Relaxed surfaces of Ce7O12 (R-3)

Miller indices refer to the conventional cell with roughly a = 10.3 Å, c = 9.6 Å. A slab's termination, or an adsorbate's site, needn't be the most stable one. Unless it was free, the lattice is the bulk crystal's, which may come from another functional.

A (0001) slab with H added as an adsorbate (21 Ce, 1 H and 36 O atoms, net moment 13 μB), relaxed in RPBE with the first 35 atoms held:
58
Lattice="10.4685 0 0 5.2342 9.066 0 0 0 24.1574" pbc="T T F"
O 2.165 0.491 6.708
O 8.961 1.629 6.708
O 4.577 6.946 6.708
O 11.736 4.368 7.098
O 8.383 5.785 7.098
O 11.287 7.98 7.098
Ce 0 0 7.381
Ce 9.548 3.736 7.515
Ce 12.928 6.401 7.515
Ce 8.93 7.995 7.515
Ce 6.903 1.056 7.799
Ce 2.698 2.56 7.799
Ce 6.102 5.45 7.799
O 4.497 1.085 8.201
O 7.281 3.352 8.201
O 3.925 4.629 8.201
O 11.139 1.888 8.67
O 6.534 7.541 8.67
O 13.732 8.703 8.67
O 9.664 4.106 9.793
O 12.55 6.316 9.793
O 9.192 7.71 9.793
O 6.62 1.301 10.147
O 3.05 2.682 10.147
O 6.032 5.083 10.147
Ce 4.43 0.744 10.694
Ce 7.609 3.464 10.694
Ce 3.664 4.858 10.694
Ce 10.468 6.044 10.829
Ce 11.273 2.278 10.963
Ce 6.805 7.23 10.963
Ce 13.328 8.623 10.963
O 2.184 0.34 11.511
O 9.082 1.721 11.511
O 4.436 7.005 11.511
O 11.782 4.378 11.883
O 8.414 5.776 11.879
O 11.28 7.976 11.878
O 4.561 1.104 13.008
O 7.203 3.433 13.059
O 4.018 4.573 13.06
O 11.195 1.922 13.478
O 6.535 7.393 13.505
O 13.674 8.734 13.466
Ce 4.302 6.719 13.834
Ce 2.498 0.439 13.864
Ce 8.812 1.976 13.865
Ce 8.126 5.703 14.134
Ce 11.383 8.336 14.149
Ce 12.033 4.085 14.15
Ce 5.21 2.91 14.273
O 9.699 4.13 14.59
O 12.567 6.32 14.585
O 9.207 7.679 14.59
O 6.728 1.362 14.981
O 3.076 2.486 14.979
O 5.912 5.134 15.388
H 5.872 5.182 16.355

A (0001) slab (21 Ce and 36 O atoms, net moment 12 μB), relaxed in RPBE with the first 35 atoms held:
57
Lattice="10.4685 0 0 5.2342 9.066 0 0 0 24.1574" pbc="T T F"
O 2.165 0.491 6.708
O 8.961 1.629 6.708
O 4.577 6.946 6.708
O 11.736 4.368 7.098
O 8.383 5.785 7.098
O 11.287 7.98 7.098
Ce 0 0 7.381
Ce 9.548 3.736 7.515
Ce 12.928 6.401 7.515
Ce 8.93 7.995 7.515
Ce 6.903 1.056 7.799
Ce 2.698 2.56 7.799
Ce 6.102 5.45 7.799
O 4.497 1.085 8.201
O 7.281 3.352 8.201
O 3.925 4.629 8.201
O 11.139 1.888 8.67
O 6.534 7.541 8.67
O 13.732 8.703 8.67
O 9.664 4.106 9.793
O 12.55 6.316 9.793
O 9.192 7.71 9.793
O 6.62 1.301 10.147
O 3.05 2.682 10.147
O 6.032 5.083 10.147
Ce 4.43 0.744 10.694
Ce 7.609 3.464 10.694
Ce 3.664 4.858 10.694
Ce 10.468 6.044 10.829
Ce 11.273 2.278 10.963
Ce 6.805 7.23 10.963
Ce 13.328 8.623 10.963
O 2.184 0.34 11.511
O 9.082 1.721 11.511
O 4.436 7.005 11.511
O 11.745 4.378 11.865
O 8.387 5.773 11.867
O 11.273 7.983 11.864
O 4.562 1.137 12.985
O 7.201 3.379 12.982
O 3.935 4.546 12.985
O 11.203 1.936 13.457
O 6.541 7.466 13.459
O 13.656 8.736 13.456
Ce 2.534 0.462 13.858
Ce 8.799 1.967 13.858
Ce 4.368 6.639 13.86
Ce 12.007 4.094 14.142
Ce 8.011 5.692 14.146
Ce 11.39 8.352 14.143
Ce 5.233 3.02 14.274
O 9.643 4.106 14.559
O 12.555 6.302 14.56
O 9.201 7.727 14.56
O 6.739 1.392 14.95
O 3.068 2.533 14.949
O 5.893 5.145 14.947

A (0001) slab with C added as an adsorbate (1 C, 21 Ce and 36 O atoms, net moment 10.7 μB), relaxed in RPBE with the first 35 atoms held:
58
Lattice="10.4685 0 0 5.2342 9.066 0 0 0 24.1574" pbc="T T F"
O 2.165 0.491 6.708
O 8.961 1.629 6.708
O 4.577 6.946 6.708
O 11.736 4.368 7.098
O 8.383 5.785 7.098
O 11.287 7.98 7.098
Ce 0 0 7.381
Ce 9.548 3.736 7.515
Ce 12.928 6.401 7.515
Ce 8.93 7.995 7.515
Ce 6.903 1.056 7.799
Ce 2.698 2.56 7.799
Ce 6.102 5.45 7.799
O 4.497 1.085 8.201
O 7.281 3.352 8.201
O 3.925 4.629 8.201
O 11.139 1.888 8.67
O 6.534 7.541 8.67
O 13.732 8.703 8.67
O 9.664 4.106 9.793
O 12.55 6.316 9.793
O 9.192 7.71 9.793
O 6.62 1.301 10.147
O 3.05 2.682 10.147
O 6.032 5.083 10.147
Ce 4.43 0.744 10.694
Ce 7.609 3.464 10.694
Ce 3.664 4.858 10.694
Ce 10.468 6.044 10.829
Ce 11.273 2.278 10.963
Ce 6.805 7.23 10.963
Ce 13.328 8.623 10.963
O 2.184 0.34 11.511
O 9.082 1.721 11.511
O 4.436 7.005 11.511
O 11.736 4.385 11.946
O 8.395 5.783 11.943
O 11.277 7.972 11.947
O 4.552 1.004 13.192
O 7.334 3.438 13.194
O 3.84 4.616 13.18
O 11.131 2.026 13.621
O 6.653 7.497 13.632
O 13.629 8.618 13.624
Ce 2.395 0.575 13.865
Ce 8.777 1.781 13.862
Ce 4.536 6.7 13.859
Ce 12.228 4.018 14.122
Ce 7.833 5.551 14.123
Ce 11.356 8.58 14.126
Ce 5.236 3.025 14.397
O 6.766 1.403 15.082
O 3.069 2.512 15.08
O 5.874 5.159 15.076
O 10.028 4.817 15.35
O 9.623 7.043 15.348
C 10.468 6.046 15.4
O 11.752 6.281 15.354

A (0001) slab with N added as an adsorbate (21 Ce, 1 N and 36 O atoms, net moment 15 μB), relaxed in RPBE with the first 35 atoms held:
58
Lattice="10.4685 0 0 5.2342 9.066 0 0 0 24.1574" pbc="T T F"
O 2.165 0.491 6.708
O 8.961 1.629 6.708
O 4.577 6.946 6.708
O 11.736 4.368 7.098
O 8.383 5.785 7.098
O 11.287 7.98 7.098
Ce 0 0 7.381
Ce 9.548 3.736 7.515
Ce 12.928 6.401 7.515
Ce 8.93 7.995 7.515
Ce 6.903 1.056 7.799
Ce 2.698 2.56 7.799
Ce 6.102 5.45 7.799
O 4.497 1.085 8.201
O 7.281 3.352 8.201
O 3.925 4.629 8.201
O 11.139 1.888 8.67
O 6.534 7.541 8.67
O 13.732 8.703 8.67
O 9.664 4.106 9.793
O 12.55 6.316 9.793
O 9.192 7.71 9.793
O 6.62 1.301 10.147
O 3.05 2.682 10.147
O 6.032 5.083 10.147
Ce 4.43 0.744 10.694
Ce 7.609 3.464 10.694
Ce 3.664 4.858 10.694
Ce 10.468 6.044 10.829
Ce 11.273 2.278 10.963
Ce 6.805 7.23 10.963
Ce 13.328 8.623 10.963
O 2.184 0.34 11.511
O 9.082 1.721 11.511
O 4.436 7.005 11.511
O 11.761 4.375 11.892
O 8.377 5.759 11.892
O 11.267 7.997 11.892
O 4.533 1.017 13.156
O 7.321 3.417 13.156
O 3.849 4.632 13.156
O 11.122 2.017 13.593
O 6.654 7.491 13.593
O 13.629 8.624 13.593
Ce 2.399 0.588 13.867
Ce 8.76 1.784 13.867
Ce 4.544 6.694 13.867
Ce 12.173 4.067 14.109
Ce 7.904 5.557 14.109
Ce 11.329 8.508 14.109
Ce 5.234 3.022 14.383
O 6.759 1.395 15.037
O 3.063 2.515 15.037
O 5.881 5.156 15.037
O 10.015 4.782 15.1
O 11.788 6.282 15.1
O 9.603 7.068 15.1
N 10.468 6.044 15.703

A (21-31) slab (28 Ce and 48 O atoms, net moment 16 μB), relaxed in r2SCAN:
76
Lattice="6.7747 0 0 3.3814 13.6932 0 0 0 27.159" pbc="T T F"
O 5.664 5.921 7.937
O 2.395 7.755 7.977
O 5.55 9.928 8.126
O 2.224 4.088 8.18
O 9.218 11.591 8.267
O 5.508 13.402 8.25
Ce 6.754 7.856 8.561
Ce 6.914 11.643 8.738
Ce 3.357 9.546 8.844
Ce 3.411 13.586 8.817
Ce 3.089 2.039 8.928
Ce 3.495 5.879 8.856
Ce 6.869 4.213 8.95
O 0.808 1.977 9.348
O 4.626 0.302 9.393
O 4.709 3.73 9.499
O 7.832 9.516 9.734
O 7.687 6.182 9.812
O 4.681 7.767 9.787
O 6.631 11.81 10.951
O 3.551 13.436 11.027
O 3.454 9.988 11.145
O 3.15 2.099 11.191
O 3.328 5.618 11.265
O 6.995 3.869 11.362
Ce 4.439 0.024 11.739
Ce 4.687 3.869 11.885
Ce 1.01 1.734 11.984
Ce 7.949 5.879 12.014
Ce 4.346 7.878 12.045
Ce 7.978 9.959 11.981
Ce 4.584 11.689 12.191
O 2.061 7.88 12.587
O 5.75 6.129 12.658
O 5.826 9.643 12.715
O 5.576 1.715 12.828
O 8.819 11.958 12.882
O 5.77 13.619 12.977
O 4.386 3.984 14.182
O 1.198 2.194 14.331
O 8.111 5.645 14.277
O 4.33 7.96 14.444
O 4.406 11.473 14.501
O 8.095 9.723 14.572
Ce 5.572 5.914 14.968
Ce 5.81 9.724 15.114
Ce 8.982 11.723 15.145
Ce 5.764 2.175 15.175
Ce 2.178 7.643 15.178
Ce 2.088 0.04 15.274
Ce 2.336 3.885 15.42
O 6.554 0.04 15.797
O 6.828 11.985 15.894
O 3.624 1.811 15.968
O 6.702 7.614 16.014
O 6.605 4.167 16.132
O 3.525 5.793 16.208
O 9.244 11.42 17.347
O 2.324 8.087 17.425
O 5.475 9.836 17.372
O 2.065 0.179 17.66
O 5.966 1.932 17.81
O 2.149 3.607 17.766
Ce 3.685 1.87 18.231
Ce 10.062 13.39 18.209
Ce 6.746 4.017 18.342
Ce 6.799 8.057 18.315
Ce 6.661 11.724 18.303
Ce 3.242 5.96 18.421
Ce 3.402 9.746 18.598
O 4.648 4.201 18.909
O 7.713 6.012 18.892
O 4.606 7.674 19.033
O 7.932 13.515 18.979
O 7.761 9.848 19.182
O 4.492 11.681 19.222

A (0001) slab (28 Ce and 48 O atoms, net moment 16 μB), relaxed in r2SCAN:
76
Lattice="10.3472 0 0 5.1736 8.9609 0 0 0 27.2157" pbc="T T F"
O 2.121 0.49 7.927
O 8.862 1.592 7.927
O 4.537 6.879 7.927
O 11.616 4.341 8.354
O 8.299 5.692 8.354
O 11.127 7.889 8.354
Ce 0 0 8.597
Ce 9.459 3.67 8.737
Ce 12.787 6.357 8.737
Ce 8.796 7.895 8.737
Ce 6.795 1.049 9.019
Ce 2.685 2.552 9.019
Ce 6.041 5.36 9.019
O 4.43 1.072 9.437
O 7.204 3.301 9.437
O 3.887 4.589 9.437
O 10.998 1.873 9.846
O 6.47 7.461 9.846
O 13.573 8.588 9.846
O 9.59 4.01 10.993
O 12.426 6.3 10.993
O 9.025 7.611 10.993
O 6.53 1.279 11.355
O 3.016 2.667 11.355
O 5.975 5.015 11.355
Ce 4.341 0.726 11.898
Ce 7.548 3.397 11.898
Ce 3.631 4.838 11.898
Ce 10.347 5.974 11.956
Ce 11.139 2.271 12.131
Ce 6.745 7.139 12.131
Ce 13.158 8.511 12.131
O 2.098 0.341 12.646
O 9.003 1.647 12.646
O 4.419 6.973 12.646
O 11.628 4.407 13.027
O 8.349 5.648 13.027
O 11.064 7.867 13.027
O 4.457 1.094 14.189
O 7.171 3.313 14.189
O 3.892 4.554 14.189
O 11.101 1.988 14.57
O 6.518 7.314 14.57
O 13.422 8.62 14.57
Ce 2.363 0.45 15.085
Ce 8.776 1.822 15.085
Ce 4.382 6.69 15.085
Ce 5.174 2.987 15.26
Ce 11.889 4.123 15.317
Ce 7.973 5.564 15.317
Ce 11.179 8.235 15.317
O 9.546 3.945 15.861
O 12.505 6.294 15.861
O 8.991 7.682 15.861
O 6.496 1.35 16.222
O 3.095 2.661 16.222
O 5.931 4.951 16.222
O 1.947 0.373 17.369
O 9.05 1.5 17.369
O 4.523 7.088 17.369
O 11.634 4.372 17.779
O 8.317 5.66 17.779
O 11.091 7.889 17.779
Ce 9.48 3.601 18.197
Ce 12.836 6.409 18.197
Ce 8.726 7.911 18.197
Ce 6.725 1.066 18.479
Ce 2.734 2.604 18.479
Ce 6.062 5.291 18.479
Ce 0 0 18.619
O 4.393 1.072 18.862
O 7.222 3.269 18.862
O 3.905 4.62 18.862
O 10.984 2.082 19.289
O 6.659 7.369 19.289
O 13.399 8.471 19.289

A (3-1-21) slab (28 Ce and 48 O atoms, net moment 16 μB), relaxed in r2SCAN:
76
Lattice="6.7747 0 0 -3.3814 13.6932 0 0 0 30.2127" pbc="T T F"
O 0.555 11.196 7.993
Ce 1.434 12.979 8.829
O -0.609 7.692 9.139
O 3.55 12.511 9.095
Ce 0.371 9.605 9.38
O 5.68 1.329 9.511
O 2.338 8.858 10.081
Ce 1.019 0.808 10.171
Ce -0.96 5.927 10.248
O 3.216 0.094 10.297
O 2.294 2.721 10.601
Ce 3.574 10.768 10.648
O 1.428 11.531 10.619
O 1.032 5.759 11.053
O -1.019 10.158 11.136
Ce 4.413 2.059 11.286
O 5.487 4.119 11.634
Ce 2.428 7.38 11.85
O -2.458 12.681 11.765
O 4.712 6.895 11.912
O 0.176 1.724 12.119
Ce -0.159 12.311 12.134
Ce 1.244 3.779 12.348
O 3.392 9.463 12.637
O 4.582 0.316 12.897
O 3.301 2.92 13.236
Ce -1.179 8.779 13.156
O 2.504 5.684 13.537
O 0.985 8.087 13.459
Ce 6.746 0.041 13.597
Ce 4.634 4.848 13.762
O 0.123 10.781 13.771
O -1.217 13.429 14.218
O 0.08 4.219 14.37
Ce 2.219 9.918 14.558
O -1.304 6.803 14.742
Ce 3.547 1.448 15.01
O 3.198 11.963 15.01
Ce 0.973 6.378 15.203
O -2.059 9.556 15.203
O 5.825 1.023 15.471
Ce -1.08 11.601 15.655
O 4.441 3.606 15.843
O 2.356 8.09 15.995
O 1.017 10.738 16.441
Ce -0.114 2.978 16.451
Ce 4.549 7.784 16.616
O 2.016 2.142 16.675
O 0.154 13.432 16.754
O 1.219 4.906 16.977
Ce 2.318 12.74 17.057
O -0.062 7.509 17.316
O -2.253 12.056 17.575
Ce 3.276 4.046 17.864
O 4.344 6.102 18.093
Ce 1.298 9.208 18.079
O -0.192 0.93 18.301
Ce 2.092 0.446 18.363
O 3.597 8.838 18.447
O 5.809 3.706 18.578
Ce 0.108 5.767 18.927
O 2.159 11.361 19.077
O 3.488 2.067 19.16
O 2.227 5.105 19.612
O -0.289 9.988 19.594
Ce -2.435 10.751 19.565
O 1.305 7.732 19.915
Ce 5.48 1.898 19.965
Ce 3.501 7.018 20.042
O -1.199 12.661 20.132
O -1.159 6.496 20.701
Ce 0.768 11.914 20.832
O 5.129 0.134 21.074
O 4.364 9.008 21.117
Ce -0.295 8.54 21.384
O 0.585 10.323 22.219

A (11-20) slab (14 Ce and 24 O atoms, net moment 8 μB), relaxed in r2SCAN:
38
Lattice="6.7747 0 0 -2.2542 8.4522 0 0 0 25.5421" pbc="T T F"
Ce 1.507 3.324 8.143
O 2.384 5.361 8.208
O 3.539 2.884 8.615
Ce 4.531 4.939 8.848
O -1.387 7.018 8.853
O -0.056 4.516 9.116
Ce 0.917 6.78 9.431
O 4.624 0.001 9.603
O 1.148 2.177 9.94
Ce -0.031 0.153 10.274
Ce 3.448 1.828 10.915
O 4.499 4.285 10.934
O -0.069 8.282 10.926
O 1.271 5.829 11.439
O 5.659 1.675 11.611
Ce 0.049 3.673 11.682
O 4.321 7.476 12.213
O 2.212 3.309 12.395
Ce 3.354 5.379 12.578
Ce 0.04 7.299 12.964
O 3.436 0.917 13.147
O -0.928 5.202 13.329
Ce 5.599 0.553 13.86
O -0.011 2.551 13.931
O 2.122 6.849 14.103
Ce 2.199 2.398 14.627
O 3.462 4.396 14.616
O -1.106 8.393 14.608
Ce 5.679 4.073 15.268
O 4.499 2.049 15.603
O 1.023 4.226 15.939
Ce 2.476 5.898 16.111
O 3.45 8.162 16.426
O 4.78 5.66 16.689
Ce -1.137 7.739 16.695
O 2.109 1.342 16.927
O 1.01 7.317 17.334
Ce 4.141 0.902 17.399

A (01-12) slab (21 Ce and 36 O atoms, net moment 12 μB), relaxed in r2SCAN:
57
Lattice="6.7747 0 0 0 10.3472 0 0 0 29.1853" pbc="T T F"
O 4.119 3.974 7.919
Ce 4.043 5.975 8.714
O 1.937 6.635 8.811
Ce 3.269 2.569 9.291
O 1.089 3.047 9.359
O 4.19 8.066 9.506
Ce 2.124 8.747 10.068
Ce 0.971 5.183 10.254
O 2.337 0.751 10.384
O 3.175 4.567 10.436
O 5.61 5.852 10.382
O 6.732 9.666 10.538
Ce 0.163 1.57 10.852
O 4.698 2.151 11.154
Ce 5.533 7.995 11.439
O 1.223 7.151 11.461
O 0.203 3.882 11.993
O 3.411 9.016 12.019
Ce 4.702 4.373 12.228
Ce 3.24 0.854 12.706
O 0.967 1.333 12.944
O 4.355 6.508 12.973
O 3.241 3.073 13.537
Ce 2.279 7.551 13.514
O 6.56 8.326 13.564
Ce 1.072 3.618 14.162
O 4.622 0.731 14.539
O 5.603 4.405 14.501
Ce 0 0 14.593
O 2.153 9.616 14.647
O 1.172 5.942 14.684
Ce 5.703 6.73 15.023
O 0.215 2.022 15.621
O 3.533 7.274 15.649
Ce 4.495 2.796 15.671
O 2.42 3.839 16.212
O 5.808 9.014 16.242
Ce 3.535 9.493 16.479
Ce 2.072 5.974 16.958
O 3.364 1.331 17.166
O 6.572 6.466 17.193
Ce 1.242 2.352 17.746
O 5.552 3.196 17.724
O 2.076 8.196 18.031
Ce 6.612 8.777 18.333
O 0.042 0.681 18.647
O 3.6 5.78 18.75
O 1.165 4.495 18.803
O 4.438 9.596 18.802
Ce 5.803 5.164 18.931
Ce 4.65 1.6 19.117
O 2.584 2.281 19.679
O 5.686 7.3 19.827
Ce 3.506 7.778 19.894
O 4.838 3.712 20.375
Ce 2.732 4.373 20.472
O 2.656 6.373 21.266

A (4-1-32) slab (35 Ce and 60 O atoms, net moment 20 μB), relaxed in r2SCAN:
95
Lattice="6.7747 0 0 2.2662 19.8197 0 0 0 27.5876" pbc="T T F"
O 4.826 8.764 8.017
O 6.14 18.131 7.978
Ce 6.737 8.013 8.471
O 4.938 14.608 8.54
O 2.046 7.16 8.578
Ce 7.067 19.757 9.026
Ce 6.013 16.367 9.14
O 1.19 9.708 9.182
O 2.438 19.252 9.199
Ce 4.647 12.713 9.425
O 6.555 5.892 9.48
Ce 3.338 8.802 9.636
O 8 15.534 9.726
O 5.686 1.855 9.943
Ce 1.922 5.412 9.949
O 6.639 12.507 10.241
Ce 1.022 1.198 10.478
O 4.382 10.749 10.514
Ce 2.471 17.311 10.529
O 3.223 0.584 10.617
O 5.921 8.353 10.58
O 7.094 18.101 10.613
O 3.454 6.76 10.932
O 2.27 3.341 10.982
O 4.665 16.638 11.005
Ce 6.913 10.337 11.155
O 3.569 13.399 11.259
Ce 8.069 13.896 11.32
Ce 5.6 6.333 11.499
Ce 4.453 2.359 11.808
O 2.195 9.29 11.77
O 3.227 19.056 11.855
O 1.05 5.921 12.025
Ce 5.511 18.617 12.255
O 2.25 15.829 12.411
O 6.983 1.881 12.527
O 5.455 4.321 12.576
Ce 3.509 11.086 12.677
O 1.367 11.931 12.653
Ce 4.463 15.038 12.84
O 6.636 14.314 13.044
O 4.597 0.416 13.169
Ce 1.171 3.853 13.172
Ce 2.449 7.501 13.177
O 5.72 10.404 13.181
O 4.724 6.975 13.552
Ce 0 0 13.794
O 3.24 2.901 13.807
O 5.801 16.919 13.781
O 4.317 12.845 14.036
O 3.321 9.416 14.407
Ce 6.592 12.319 14.41
Ce 7.87 15.967 14.416
O 4.444 19.404 14.419
O 2.405 5.506 14.543
Ce 4.578 4.782 14.747
O 7.674 7.888 14.935
Ce 5.532 8.734 14.911
O 3.585 15.499 15.011
O 2.057 17.939 15.061
O 6.791 3.991 15.177
Ce 3.53 1.203 15.332
O 7.991 13.898 15.562
O 5.814 0.764 15.732
O 6.846 10.53 15.818
Ce 4.588 17.461 15.78
Ce 3.44 13.487 16.088
Ce 0.972 5.924 16.268
O 5.472 6.42 16.329
Ce 2.128 9.482 16.432
O 4.375 3.181 16.583
O 6.771 16.479 16.606
O 5.587 13.06 16.655
O 1.946 1.719 16.975
O 3.12 11.466 17.008
O 5.818 19.236 16.971
Ce 6.57 2.509 17.058
O 4.658 9.071 17.073
Ce 8.019 18.622 17.109
O 2.402 7.312 17.346
Ce 7.119 14.408 17.639
O 3.355 17.965 17.644
O 1.041 4.286 17.862
Ce 5.703 11.018 17.952
O 2.486 13.928 18.107
Ce 4.394 7.107 18.162
O 6.603 0.568 18.388
Ce 3.028 3.453 18.448
O 7.851 10.111 18.406
Ce 1.974 0.063 18.561
O 4.103 5.212 19.048
O 6.994 12.66 19.01
Ce 2.304 11.807 19.117
O 2.9 1.689 19.61
O 4.215 11.055 19.57
